Relaxed surfaces of NiPt5MgAu3 (C2/m)

Miller indices refer to the conventional cell with roughly a = 9.6 Å, b = 5.5 Å, c = 12.0 Å, beta = 105.5°. A slab's termination, or an adsorbate's site, needn't be the most stable one. Unless it was free, the lattice is the bulk crystal's, which may come from another functional.

A (001) slab with H2O added as an adsorbate (Au12H2Mg4Ni4OPt20), relaxed in r2SCAN with the first 32 atoms held:
43
Lattice="5.5942 0 0 -2.781 4.854 0 0 0 34.942" pbc="T T F"
Au 1.499 0.759 5.881
Au 4.288 0.757 5.86
Au 2.9 3.176 5.881
Pt 0.117 3.175 6.12
Mg 2.885 1.57 8.194
Pt -1.331 4.014 8.298
Pt 0.1 1.565 8.385
Pt 1.505 3.989 8.385
Ni -0.001 0 10.482
Pt 2.791 0.006 10.475
Ni 1.406 2.428 10.475
Pt 4.195 2.429 10.475
Pt 4.147 0.838 12.645
Pt 1.316 0.865 12.582
Pt 2.717 3.282 12.582
Mg -0.064 3.279 12.708
Pt 2.735 1.657 14.887
Au -0.057 1.647 15.008
Au -1.457 4.086 15.037
Au 1.355 4.085 15.008
Au 2.773 0.021 17.434
Au 1.391 2.436 17.405
Au 4.173 2.438 17.434
Pt 5.574 0.012 17.555
Mg -0.002 3.243 19.734
Pt 4.162 0.83 19.797
Pt 1.399 0.804 19.86
Pt 2.811 3.241 19.86
Pt -0.076 1.662 21.967
Ni 2.716 1.668 21.96
Ni -1.471 4.095 21.967
Pt 1.333 4.093 21.967
Pt 2.613 0.111 24.049
Pt 1.259 2.512 24.144
Pt 4.019 2.538 24.051
Mg 5.428 0.105 24.248
Pt -0.2 3.36 26.32
Au 2.615 3.358 26.545
Au 1.2 0.935 26.561
Au 4.006 0.924 26.555
H -0.736 4.477 28.887
O 1.672 0.427 29.274
H 0.777 0.175 29.526

A (001) slab with H2O added as an adsorbate (Au12H2Mg4Ni4OPt20, net moment 0.5 μB), relaxed in r2SCAN with the first 32 atoms held:
43
Lattice="5.5942 0 0 -2.781 4.854 0 0 0 34.942" pbc="T T F"
Au 1.499 0.759 5.881
Au 4.288 0.757 5.86
Au 2.9 3.176 5.881
Pt 0.117 3.175 6.12
Mg 2.885 1.57 8.194
Pt -1.331 4.014 8.298
Pt 0.1 1.565 8.385
Pt 1.505 3.989 8.385
Ni -0.001 0 10.482
Pt 2.791 0.006 10.475
Ni 1.406 2.428 10.475
Pt 4.195 2.429 10.475
Pt 4.147 0.838 12.645
Pt 1.316 0.865 12.582
Pt 2.717 3.282 12.582
Mg -0.064 3.279 12.708
Pt 2.735 1.657 14.887
Au -0.057 1.647 15.008
Au -1.457 4.086 15.037
Au 1.355 4.085 15.008
Au 2.773 0.021 17.434
Au 1.391 2.436 17.405
Au 4.173 2.438 17.434
Pt 5.574 0.012 17.555
Mg -0.002 3.243 19.734
Pt 4.162 0.83 19.797
Pt 1.399 0.804 19.86
Pt 2.811 3.241 19.86
Pt -0.076 1.662 21.967
Ni 2.716 1.668 21.96
Ni -1.471 4.095 21.967
Pt 1.333 4.093 21.967
Pt 2.613 0.106 24.056
Pt 1.26 2.513 24.146
Pt 4.02 2.535 24.056
Mg 5.427 0.098 24.222
Pt -0.159 3.341 26.348
Au 1.227 0.9 26.535
Au 4.031 0.905 26.545
Au 2.642 3.34 26.532
H -0.427 2.325 28.989
O -0.243 3.271 29.045
H -1.118 3.675 29.004

A (001) slab with NH3 added as an adsorbate (Au12H3Mg4NNi4Pt20, net moment 0.4 μB), relaxed in r2SCAN with the first 32 atoms held:
44
Lattice="5.5942 0 0 -2.781 4.854 0 0 0 34.942" pbc="T T F"
Au 1.499 0.759 5.881
Au 4.288 0.757 5.86
Au 2.9 3.176 5.881
Pt 0.117 3.175 6.12
Mg 2.885 1.57 8.194
Pt -1.331 4.014 8.298
Pt 0.1 1.565 8.385
Pt 1.505 3.989 8.385
Ni -0.001 0 10.482
Pt 2.791 0.006 10.475
Ni 1.406 2.428 10.475
Pt 4.195 2.429 10.475
Pt 4.147 0.838 12.645
Pt 1.316 0.865 12.582
Pt 2.717 3.282 12.582
Mg -0.064 3.279 12.708
Pt 2.735 1.657 14.887
Au -0.057 1.647 15.008
Au -1.457 4.086 15.037
Au 1.355 4.085 15.008
Au 2.773 0.021 17.434
Au 1.391 2.436 17.405
Au 4.173 2.438 17.434
Pt 5.574 0.012 17.555
Mg -0.002 3.243 19.734
Pt 4.162 0.83 19.797
Pt 1.399 0.804 19.86
Pt 2.811 3.241 19.86
Pt -0.076 1.662 21.967
Ni 2.716 1.668 21.96
Ni -1.471 4.095 21.967
Pt 1.333 4.093 21.967
Pt 2.621 0.1 24.065
Pt 1.267 2.507 24.146
Pt 4.029 2.53 24.064
Mg 5.438 0.09 24.199
Pt -0.107 3.302 26.41
Au 1.271 0.871 26.52
Au 4.074 0.878 26.541
Au 2.69 3.315 26.52
N -0.139 3.323 28.598
H -0.225 2.368 28.926
H 0.726 3.735 28.925
H -0.932 3.875 28.901
